Relaxed structures from a DFT study of N at the coincidence interface of Mo(110) with N-terminated WC-type TaN(0001)

They can include metastable forms and reference structures, such as a clean host or a free molecule. Learned potentials proposed many of the starting structures, and made any amorphous part.

A slab (Mo89N57Ta42), relaxed in r2SCAN with the first 43 atoms held:
188
Lattice="0 7.7175 0 -13.6428 0 0 0 0 34.03" pbc="T T F"
Ta -7.311 0.34 13.397
Ta -13.247 1.516 13.412
Ta -2.503 2.002 13.376
Ta -5.38 2.527 13.371
Ta -8.296 3.112 13.43
Ta -0.578 4.255 13.393
Ta -3.467 4.739 13.373
Ta -6.343 5.292 13.394
Ta -12.262 6.477 13.447
Ta -1.54 6.986 13.381
Ta -4.421 7.488 13.366
Ta -10.272 0.92 13.471
Ta -11.268 3.704 13.487
Ta -9.288 5.874 13.455
N -6.949 1.996 14.668
N -7.91 4.771 14.691
N -5.987 6.945 14.685
N -8.869 7.511 14.684
N -12.034 0.483 14.808
N -1.248 0.929 14.797
N -4.09 1.382 14.767
N -9.873 2.564 14.752
N -13.005 3.226 14.801
N -2.207 3.646 14.785
N -5.044 4.138 14.751
N -0.305 5.943 14.792
N -3.147 6.373 14.777
N -10.993 5.407 14.867
Mo -2.553 1.939 16.229
Mo -5.4 2.187 16.242
Mo -0.736 4.326 16.245
Mo -3.5 4.634 16.224
Mo -1.613 6.983 16.233
Mo -4.436 7.294 16.222
Mo -13.432 1.659 16.27
Mo -9.119 4.539 16.331
Mo -6.352 4.677 16.347
Mo -12.505 6.724 16.314
Mo -10.798 1.793 16.408
Mo -8.129 2.03 16.39
Mo -9.86 7.12 16.394
Mo -7.203 7.239 16.376
Mo -11.783 4.179 16.456
N -1.131 0.951 6.516
N -4.055 1.508 6.497
N -6.983 2.058 6.526
N -12.826 3.149 6.546
N -2.105 3.71 6.506
N -5.031 4.265 6.503
N -7.957 4.811 6.542
N -0.158 5.909 6.531
N -3.08 6.468 6.499
N -6.008 7.021 6.512
N -11.853 0.39 6.556
N -9.905 2.598 6.564
N -10.879 5.351 6.565
N -8.932 7.563 6.554
Ta -2.457 2.038 7.529
Ta -5.387 2.59 7.528
Ta -3.432 4.796 7.523
Ta -6.365 5.345 7.541
Ta -1.482 6.997 7.541
Ta -4.409 7.552 7.521
Ta -7.343 0.381 7.556
Ta -10.271 0.921 7.597
Ta -13.181 1.476 7.572
Ta -8.321 3.134 7.576
Ta -11.241 3.677 7.599
Ta -0.509 4.237 7.556
Ta -9.296 5.886 7.59
Ta -12.211 6.434 7.587
N -1.173 0.915 9.124
N -4.109 1.458 9.103
N -7.05 2.009 9.131
N -2.151 3.668 9.113
N -5.091 4.213 9.109
N -8.026 4.767 9.149
N -0.197 5.879 9.139
N -3.129 6.421 9.105
N -6.071 6.968 9.118
N -11.9 0.367 9.166
N -9.968 2.568 9.173
N -12.867 3.125 9.156
N -10.934 5.325 9.175
N -8.999 7.525 9.162
Ta -7.361 0.352 10.521
Ta -13.203 1.473 10.535
Ta -2.483 2.011 10.493
Ta -5.409 2.554 10.493
Ta -8.336 3.112 10.542
Ta -0.533 4.226 10.519
Ta -3.458 4.762 10.489
Ta -6.385 5.311 10.508
Ta -1.508 6.977 10.504
Ta -4.433 7.515 10.486
Ta -10.284 0.916 10.566
Ta -11.256 3.676 10.572
Ta -9.31 5.872 10.558
Ta -12.229 6.434 10.555
N -4.101 1.441 11.929
N -2.164 3.663 11.944
N -5.073 4.197 11.937
N -3.132 6.407 11.933
N -6.044 6.954 11.939
N -11.914 0.385 12.007
N -1.191 0.92 11.955
N -7.022 2.002 11.95
N -9.959 2.572 12.016
N -12.885 3.145 11.994
N -8.001 4.765 11.974
N -10.94 5.336 12.027
N -0.218 5.893 11.973
N -8.981 7.523 11.99
Mo -0.85 0.588 18.502
Mo -6.301 0.713 18.497
Mo -3.577 0.692 18.474
Mo -1.768 3.201 18.497
Mo -7.24 3.282 18.493
Mo -4.483 3.282 18.482
Mo -13.592 5.708 18.543
Mo -8.166 5.831 18.525
Mo -2.667 5.809 18.481
Mo -5.397 5.858 18.479
Mo -11.802 0.554 18.595
Mo -9.061 0.663 18.604
Mo -12.713 3.117 18.616
Mo -9.974 3.195 18.619
Mo -10.882 5.73 18.608
Mo -5.416 1.983 20.744
Mo -2.693 1.951 20.736
Mo -3.605 4.542 20.732
Mo -4.505 7.121 20.745
Mo -13.619 1.926 20.775
Mo -10.872 1.923 20.809
Mo -8.125 1.945 20.781
Mo -11.792 4.495 20.805
Mo -9.034 4.506 20.791
Mo -0.89 4.512 20.765
Mo -6.316 4.554 20.751
Mo -12.708 7.066 20.784
Mo -9.95 7.072 20.799
Mo -7.216 7.102 20.761
Mo -1.796 7.091 20.752
Mo -11.79 0.64 22.995
Mo -9.043 0.65 23
Mo -6.322 0.661 23
Mo -3.617 0.652 22.993
Mo -0.888 0.651 22.991
Mo -12.713 3.216 23.001
Mo -9.962 3.218 23.006
Mo -7.228 3.242 23.002
Mo -4.512 3.236 22.975
Mo -1.803 3.224 22.972
Mo -13.622 5.794 22.992
Mo -10.881 5.791 23.002
Mo -8.139 5.803 23.004
Mo -5.42 5.809 22.987
Mo -2.702 5.8 22.979
Mo -13.597 1.933 25.207
Mo -10.88 1.929 25.23
Mo -8.147 1.948 25.226
Mo -5.425 1.962 25.213
Mo -2.696 1.953 25.238
Mo -11.785 4.504 25.233
Mo -9.056 4.517 25.233
Mo -6.319 4.519 25.232
Mo -3.625 4.538 25.215
Mo -0.879 4.493 25.216
Mo -12.7 7.078 25.247
Mo -9.964 7.085 25.219
Mo -7.208 7.079 25.244
Mo -1.784 7.086 25.227
Mo -4.516 7.082 25.276
Mo -6.389 0.737 27.346
Mo -7.245 3.18 27.306
Mo -1.793 3.227 27.329
Mo -4.47 3.31 27.343
Mo -13.557 5.719 27.333
Mo -8.227 5.809 27.333
Mo -11.787 0.604 27.363
Mo -9.065 0.63 27.356
Mo -0.911 0.619 27.434
Mo -3.744 0.818 27.378
Mo -12.702 3.195 27.357
Mo -9.99 3.184 27.353
Mo -10.821 5.758 27.378
Mo -2.542 5.852 27.414
N -2.408 7.497 28.454

A slab (Mo89N57Ta42), relaxed in r2SCAN with the first 43 atoms held:
188
Lattice="0 7.7175 0 -13.6428 0 0 0 0 34.03" pbc="T T F"
Ta -7.311 0.34 13.397
Ta -13.247 1.516 13.412
Ta -2.503 2.002 13.376
Ta -5.38 2.527 13.371
Ta -8.296 3.112 13.43
Ta -0.578 4.255 13.393
Ta -3.467 4.739 13.373
Ta -6.343 5.292 13.394
Ta -12.262 6.477 13.447
Ta -1.54 6.986 13.381
Ta -4.421 7.488 13.366
Ta -10.272 0.92 13.471
Ta -11.268 3.704 13.487
Ta -9.288 5.874 13.455
N -6.949 1.996 14.668
N -7.91 4.771 14.691
N -5.987 6.945 14.685
N -8.869 7.511 14.684
N -12.034 0.483 14.808
N -1.248 0.929 14.797
N -4.09 1.382 14.767
N -9.873 2.564 14.752
N -13.005 3.226 14.801
N -2.207 3.646 14.785
N -5.044 4.138 14.751
N -0.305 5.943 14.792
N -3.147 6.373 14.777
N -10.993 5.407 14.867
Mo -2.553 1.939 16.229
Mo -5.4 2.187 16.242
Mo -0.736 4.326 16.245
Mo -3.5 4.634 16.224
Mo -1.613 6.983 16.233
Mo -4.436 7.294 16.222
Mo -13.432 1.659 16.27
Mo -9.119 4.539 16.331
Mo -6.352 4.677 16.347
Mo -12.505 6.724 16.314
Mo -10.798 1.793 16.408
Mo -8.129 2.03 16.39
Mo -9.86 7.12 16.394
Mo -7.203 7.239 16.376
Mo -11.783 4.179 16.456
N -11.962 0.457 4.628
N -12.343 0.759 5.619
N -1.196 0.947 6.492
N -4.075 1.53 6.51
N -6.996 2.059 6.54
N -12.848 3.163 6.526
N -2.146 3.752 6.509
N -5.06 4.28 6.511
N -8.002 4.804 6.531
N -10.938 5.381 6.545
N -0.163 5.915 6.524
N -3.12 6.489 6.49
N -6.038 7.028 6.522
N -9.945 2.577 6.558
N -9.002 7.586 6.555
Ta -2.418 2.055 7.531
Ta -5.399 2.604 7.534
Ta -3.438 4.816 7.509
Ta -6.403 5.354 7.544
Ta -9.334 5.906 7.532
Ta -1.445 7.004 7.492
Ta -4.421 7.571 7.509
Ta -7.384 0.393 7.567
Ta -13.179 1.468 7.605
Ta -8.345 3.122 7.579
Ta -11.27 3.666 7.561
Ta -0.488 4.21 7.572
Ta -10.238 0.955 7.682
Ta -12.233 6.389 7.662
N -1.156 0.924 9.115
N -4.11 1.451 9.098
N -7.048 2.014 9.141
N -2.138 3.664 9.121
N -5.096 4.213 9.106
N -8.026 4.774 9.137
N -3.129 6.417 9.094
N -6.079 6.968 9.114
N -11.895 0.367 9.15
N -9.949 2.559 9.186
N -12.869 3.112 9.155
N -10.948 5.323 9.178
N -0.176 5.867 9.152
N -8.992 7.55 9.173
Ta -7.359 0.354 10.526
Ta -13.199 1.47 10.535
Ta -2.483 2.009 10.492
Ta -5.41 2.554 10.495
Ta -8.334 3.117 10.544
Ta -0.534 4.224 10.522
Ta -3.458 4.761 10.485
Ta -6.387 5.313 10.508
Ta -9.312 5.875 10.549
Ta -1.506 6.978 10.495
Ta -4.432 7.513 10.483
Ta -10.286 0.916 10.577
Ta -11.256 3.674 10.568
Ta -12.227 6.437 10.562
N -4.101 1.439 11.929
N -2.166 3.662 11.944
N -5.073 4.198 11.936
N -3.131 6.407 11.929
N -6.042 6.953 11.939
N -11.915 0.386 12.015
N -1.191 0.918 11.953
N -7.022 2.004 11.952
N -9.958 2.574 12.018
N -12.884 3.145 11.994
N -8.003 4.769 11.972
N -10.938 5.335 12.026
N -0.219 5.895 11.974
N -8.982 7.521 11.991
Mo -0.846 0.586 18.5
Mo -6.305 0.712 18.495
Mo -3.575 0.688 18.474
Mo -1.766 3.199 18.495
Mo -7.24 3.283 18.494
Mo -4.483 3.28 18.48
Mo -13.589 5.703 18.544
Mo -8.165 5.828 18.525
Mo -2.665 5.805 18.477
Mo -5.4 5.855 18.477
Mo -11.802 0.551 18.596
Mo -9.061 0.661 18.605
Mo -12.706 3.113 18.619
Mo -9.973 3.195 18.625
Mo -10.877 5.729 18.612
Mo -5.416 1.982 20.74
Mo -2.688 1.954 20.734
Mo -3.601 4.541 20.729
Mo -4.5 7.121 20.733
Mo -1.786 7.087 20.745
Mo -13.616 1.924 20.777
Mo -10.868 1.919 20.818
Mo -8.128 1.941 20.788
Mo -11.797 4.487 20.81
Mo -9.035 4.501 20.796
Mo -6.317 4.547 20.76
Mo -0.881 4.511 20.761
Mo -12.701 7.064 20.787
Mo -9.953 7.063 20.801
Mo -7.216 7.101 20.768
Mo -11.792 0.643 23.009
Mo -3.604 0.648 22.955
Mo -0.88 0.647 22.985
Mo -9.044 0.658 23.004
Mo -6.32 0.656 22.98
Mo -12.701 3.217 23.008
Mo -9.965 3.224 23.009
Mo -7.22 3.243 23.009
Mo -4.507 3.22 22.973
Mo -1.798 3.223 22.983
Mo -13.618 5.792 22.999
Mo -10.867 5.793 23.018
Mo -8.138 5.808 23.014
Mo -5.426 5.787 22.981
Mo -2.694 5.795 22.965
Mo -13.611 1.94 25.245
Mo -8.146 1.924 25.179
Mo -5.435 1.954 25.214
Mo -2.691 1.955 25.199
Mo -11.788 4.504 25.249
Mo -3.623 4.54 25.223
Mo -0.878 4.515 25.234
Mo -9.964 7.062 25.229
Mo -7.198 7.069 25.234
Mo -4.495 7.093 25.156
Mo -1.796 7.106 25.241
Mo -10.864 1.911 25.264
Mo -9.027 4.481 25.252
Mo -6.316 4.51 25.267
Mo -12.701 7.078 25.25
Mo -3.685 0.711 27.341
Mo -9.954 3.154 27.327
Mo -1.812 3.236 27.341
Mo -4.41 3.291 27.315
Mo -8.247 5.705 27.335
Mo -2.717 5.859 27.312
Mo -11.784 0.617 27.364
Mo -8.977 0.565 27.359
Mo -0.89 0.681 27.356
Mo -12.672 3.238 27.362
Mo -10.862 5.776 27.354
Mo -0.003 5.781 27.357
Mo -6.752 1.778 27.52
Mo -5.88 7.174 27.526

A slab (Mo89N57Ta42), relaxed in r2SCAN with the first 43 atoms held:
188
Lattice="0 7.7175 0 -13.6428 0 0 0 0 34.03" pbc="T T F"
Ta -7.311 0.34 13.397
Ta -13.247 1.516 13.412
Ta -2.503 2.002 13.376
Ta -5.38 2.527 13.371
Ta -8.296 3.112 13.43
Ta -0.578 4.255 13.393
Ta -3.467 4.739 13.373
Ta -6.343 5.292 13.394
Ta -12.262 6.477 13.447
Ta -1.54 6.986 13.381
Ta -4.421 7.488 13.366
Ta -10.272 0.92 13.471
Ta -11.268 3.704 13.487
Ta -9.288 5.874 13.455
N -6.949 1.996 14.668
N -7.91 4.771 14.691
N -5.987 6.945 14.685
N -8.869 7.511 14.684
N -12.034 0.483 14.808
N -1.248 0.929 14.797
N -4.09 1.382 14.767
N -9.873 2.564 14.752
N -13.005 3.226 14.801
N -2.207 3.646 14.785
N -5.044 4.138 14.751
N -0.305 5.943 14.792
N -3.147 6.373 14.777
N -10.993 5.407 14.867
Mo -2.553 1.939 16.229
Mo -5.4 2.187 16.242
Mo -0.736 4.326 16.245
Mo -3.5 4.634 16.224
Mo -1.613 6.983 16.233
Mo -4.436 7.294 16.222
Mo -13.432 1.659 16.27
Mo -9.119 4.539 16.331
Mo -6.352 4.677 16.347
Mo -12.505 6.724 16.314
Mo -10.798 1.793 16.408
Mo -8.129 2.03 16.39
Mo -9.86 7.12 16.394
Mo -7.203 7.239 16.376
Mo -11.783 4.179 16.456
N -1.131 0.949 6.517
N -4.056 1.506 6.498
N -6.983 2.056 6.526
N -12.826 3.148 6.547
N -2.105 3.708 6.507
N -5.031 4.263 6.503
N -7.957 4.809 6.542
N -0.158 5.907 6.531
N -3.08 6.466 6.499
N -6.008 7.019 6.512
N -11.853 0.388 6.557
N -9.905 2.596 6.564
N -10.879 5.349 6.565
N -8.932 7.561 6.554
Ta -2.457 2.037 7.529
Ta -5.388 2.59 7.528
Ta -3.433 4.795 7.524
Ta -6.365 5.344 7.542
Ta -1.482 6.996 7.541
Ta -4.41 7.551 7.521
Ta -7.344 0.38 7.556
Ta -10.271 0.921 7.597
Ta -13.181 1.476 7.572
Ta -8.321 3.133 7.576
Ta -11.241 3.676 7.599
Ta -0.509 4.236 7.557
Ta -9.297 5.885 7.591
Ta -12.211 6.433 7.587
N -1.173 0.915 9.124
N -4.11 1.458 9.104
N -7.05 2.009 9.132
N -2.151 3.668 9.113
N -5.091 4.213 9.109
N -8.026 4.767 9.15
N -0.197 5.879 9.139
N -3.129 6.421 9.106
N -6.071 6.968 9.118
N -11.9 0.367 9.166
N -9.968 2.568 9.173
N -12.867 3.125 9.156
N -10.934 5.325 9.175
N -8.999 7.526 9.162
Ta -7.361 0.352 10.521
Ta -13.203 1.473 10.536
Ta -2.483 2.011 10.494
Ta -5.409 2.554 10.493
Ta -8.336 3.112 10.542
Ta -0.534 4.226 10.519
Ta -3.458 4.762 10.489
Ta -6.385 5.311 10.509
Ta -1.508 6.977 10.504
Ta -4.433 7.515 10.487
Ta -10.284 0.916 10.566
Ta -11.256 3.676 10.572
Ta -9.31 5.872 10.559
Ta -12.229 6.434 10.555
N -4.101 1.441 11.929
N -2.164 3.663 11.944
N -5.074 4.197 11.937
N -3.132 6.407 11.933
N -6.044 6.954 11.939
N -11.914 0.385 12.007
N -1.191 0.92 11.956
N -7.023 2.002 11.95
N -9.959 2.572 12.016
N -12.886 3.145 11.994
N -8.001 4.765 11.974
N -10.94 5.336 12.027
N -0.218 5.893 11.973
N -8.982 7.523 11.99
Mo -0.845 0.586 18.5
Mo -6.304 0.714 18.492
Mo -3.572 0.688 18.471
Mo -1.764 3.2 18.495
Mo -7.241 3.283 18.494
Mo -4.481 3.28 18.48
Mo -13.588 5.705 18.545
Mo -8.167 5.828 18.523
Mo -2.661 5.804 18.478
Mo -5.399 5.855 18.475
Mo -11.803 0.552 18.597
Mo -9.063 0.662 18.604
Mo -12.707 3.112 18.622
Mo -9.975 3.196 18.625
Mo -10.879 5.728 18.612
Mo -5.413 1.982 20.733
Mo -2.684 1.952 20.736
Mo -3.598 4.543 20.725
Mo -4.498 7.12 20.728
Mo -1.784 7.087 20.742
Mo -13.614 1.925 20.78
Mo -10.867 1.92 20.824
Mo -8.126 1.947 20.783
Mo -11.798 4.489 20.815
Mo -9.038 4.503 20.795
Mo -6.315 4.548 20.755
Mo -0.877 4.511 20.765
Mo -12.7 7.065 20.791
Mo -9.954 7.065 20.802
Mo -7.219 7.104 20.765
Mo -3.6 0.652 22.944
Mo -11.795 0.645 23.014
Mo -0.871 0.649 22.998
Mo -9.047 0.653 23.012
Mo -6.317 0.657 22.969
Mo -12.702 3.214 23.014
Mo -9.971 3.222 23.016
Mo -7.226 3.241 22.994
Mo -4.507 3.225 22.967
Mo -1.798 3.227 22.978
Mo -13.611 5.789 23.009
Mo -10.869 5.799 23.019
Mo -8.135 5.807 23
Mo -5.427 5.794 22.97
Mo -2.688 5.798 22.963
Mo -4.492 7.099 25.148
Mo -13.623 1.94 25.229
Mo -8.141 1.927 25.166
Mo -5.431 1.958 25.189
Mo -2.695 1.962 25.2
Mo -9.026 4.482 25.244
Mo -3.626 4.546 25.208
Mo -0.88 4.514 25.248
Mo -9.949 7.072 25.209
Mo -7.198 7.077 25.224
Mo -1.8 7.113 25.231
Mo -10.871 1.901 25.295
Mo -11.783 4.504 25.264
Mo -6.312 4.519 25.258
Mo -12.685 7.08 25.285
Mo -3.691 0.718 27.332
Mo -1.831 3.238 27.343
Mo -4.489 3.316 27.282
Mo -8.163 5.643 27.301
Mo -2.721 5.853 27.33
Mo -8.975 0.508 27.367
Mo -11.79 0.597 27.363
Mo -0.907 0.711 27.364
Mo -9.762 3.083 27.416
Mo -12.654 3.266 27.441
Mo -10.825 5.691 27.435
Mo -0.126 5.847 27.364
Mo -6.781 1.766 27.492
Mo -5.846 7.135 27.507
N -11.194 4.044 28.454

A slab (Mo89N57Ta42), relaxed in r2SCAN with the first 43 atoms held:
188
Lattice="0 7.7175 0 -13.6428 0 0 0 0 34.03" pbc="T T F"
Ta -7.311 0.34 13.397
Ta -13.247 1.516 13.412
Ta -2.503 2.002 13.376
Ta -5.38 2.527 13.371
Ta -8.296 3.112 13.43
Ta -0.578 4.255 13.393
Ta -3.467 4.739 13.373
Ta -6.343 5.292 13.394
Ta -12.262 6.477 13.447
Ta -1.54 6.986 13.381
Ta -4.421 7.488 13.366
Ta -10.272 0.92 13.471
Ta -11.268 3.704 13.487
Ta -9.288 5.874 13.455
N -6.949 1.996 14.668
N -7.91 4.771 14.691
N -5.987 6.945 14.685
N -8.869 7.511 14.684
N -12.034 0.483 14.808
N -1.248 0.929 14.797
N -4.09 1.382 14.767
N -9.873 2.564 14.752
N -13.005 3.226 14.801
N -2.207 3.646 14.785
N -5.044 4.138 14.751
N -0.305 5.943 14.792
N -3.147 6.373 14.777
N -10.993 5.407 14.867
Mo -2.553 1.939 16.229
Mo -5.4 2.187 16.242
Mo -0.736 4.326 16.245
Mo -3.5 4.634 16.224
Mo -1.613 6.983 16.233
Mo -4.436 7.294 16.222
Mo -13.432 1.659 16.27
Mo -9.119 4.539 16.331
Mo -6.352 4.677 16.347
Mo -12.505 6.724 16.314
Mo -10.798 1.793 16.408
Mo -8.129 2.03 16.39
Mo -9.86 7.12 16.394
Mo -7.203 7.239 16.376
Mo -11.783 4.179 16.456
N -7.067 1.886 4.566
N -7.155 1.426 5.564
N -11.881 0.392 6.549
N -1.163 0.947 6.521
N -4.117 1.51 6.5
N -2.118 3.706 6.519
N -5.072 4.215 6.513
N -8.002 4.723 6.538
N -0.179 5.895 6.538
N -3.113 6.44 6.494
N -6.012 6.955 6.473
N -9.008 7.526 6.52
N -9.91 2.599 6.558
N -12.83 3.146 6.553
N -10.911 5.369 6.573
Ta -10.236 0.925 7.538
Ta -2.496 2.039 7.531
Ta -3.464 4.771 7.526
Ta -6.408 5.32 7.507
Ta -1.512 6.994 7.533
Ta -4.456 7.558 7.485
Ta -7.347 0.36 7.565
Ta -13.198 1.472 7.572
Ta -5.357 2.595 7.625
Ta -11.224 3.691 7.592
Ta -0.52 4.229 7.561
Ta -9.267 5.871 7.593
Ta -12.225 6.444 7.585
Ta -8.362 3.144 7.668
N -1.177 0.911 9.12
N -4.106 1.479 9.119
N -7.034 2.013 9.112
N -12.867 3.12 9.149
N -2.15 3.668 9.121
N -5.069 4.205 9.127
N -0.204 5.876 9.136
N -3.133 6.421 9.095
N -6.081 6.976 9.101
N -8.976 7.526 9.143
N -11.907 0.362 9.155
N -9.955 2.586 9.181
N -8.033 4.768 9.173
N -10.935 5.325 9.175
Ta -7.357 0.355 10.514
Ta -13.202 1.47 10.534
Ta -2.481 2.01 10.497
Ta -5.41 2.553 10.508
Ta -0.535 4.225 10.52
Ta -3.456 4.764 10.492
Ta -6.383 5.311 10.504
Ta -1.511 6.977 10.501
Ta -4.436 7.516 10.479
Ta -10.282 0.915 10.554
Ta -8.331 3.11 10.555
Ta -11.258 3.676 10.572
Ta -9.311 5.874 10.558
Ta -12.23 6.433 10.553
N -4.101 1.439 11.931
N -2.164 3.663 11.945
N -5.073 4.199 11.941
N -3.133 6.409 11.932
N -6.044 6.955 11.934
N -11.913 0.385 12.003
N -1.19 0.918 11.956
N -7.023 1.999 11.958
N -9.96 2.569 12.014
N -12.886 3.144 11.994
N -8 4.768 11.975
N -10.941 5.335 12.027
N -0.218 5.894 11.973
N -8.982 7.526 11.986
Mo -0.845 0.588 18.5
Mo -6.303 0.714 18.494
Mo -3.573 0.689 18.474
Mo -1.765 3.2 18.495
Mo -7.238 3.284 18.494
Mo -4.482 3.281 18.48
Mo -13.588 5.705 18.544
Mo -8.163 5.829 18.525
Mo -2.663 5.806 18.477
Mo -5.398 5.856 18.477
Mo -11.801 0.553 18.596
Mo -9.059 0.663 18.605
Mo -12.704 3.115 18.62
Mo -9.972 3.197 18.625
Mo -10.876 5.731 18.612
Mo -5.412 1.985 20.74
Mo -2.684 1.958 20.734
Mo -3.598 4.544 20.729
Mo -4.497 7.125 20.732
Mo -1.782 7.09 20.745
Mo -13.613 1.927 20.777
Mo -10.864 1.922 20.818
Mo -8.124 1.945 20.787
Mo -11.793 4.49 20.81
Mo -9.032 4.504 20.796
Mo -0.878 4.514 20.762
Mo -6.314 4.551 20.759
Mo -12.697 7.067 20.787
Mo -9.95 7.066 20.801
Mo -7.213 7.104 20.768
Mo -11.787 0.647 23.009
Mo -9.039 0.662 23.005
Mo -6.316 0.661 22.98
Mo -3.599 0.652 22.954
Mo -0.876 0.652 22.986
Mo -12.696 3.221 23.009
Mo -9.96 3.229 23.009
Mo -7.216 3.248 23.009
Mo -4.502 3.224 22.973
Mo -1.794 3.227 22.983
Mo -13.614 5.796 22.999
Mo -10.863 5.798 23.018
Mo -8.133 5.813 23.014
Mo -5.422 5.792 22.981
Mo -2.689 5.799 22.965
Mo -13.605 1.945 25.246
Mo -8.141 1.93 25.178
Mo -5.429 1.96 25.212
Mo -2.686 1.96 25.199
Mo -11.782 4.51 25.249
Mo -3.618 4.546 25.223
Mo -0.872 4.52 25.235
Mo -9.958 7.067 25.229
Mo -7.191 7.076 25.235
Mo -4.489 7.099 25.157
Mo -1.79 7.111 25.241
Mo -10.858 1.916 25.264
Mo -9.021 4.486 25.252
Mo -6.311 4.516 25.266
Mo -12.695 7.083 25.251
Mo -3.679 0.717 27.341
Mo -9.948 3.16 27.327
Mo -1.806 3.242 27.341
Mo -4.405 3.296 27.314
Mo -8.242 5.71 27.335
Mo -2.71 5.865 27.312
Mo -11.778 0.623 27.364
Mo -8.971 0.57 27.359
Mo -0.883 0.687 27.356
Mo -12.666 3.244 27.362
Mo -13.639 5.788 27.358
Mo -10.855 5.782 27.354
Mo -6.746 1.78 27.518
Mo -5.874 7.177 27.527
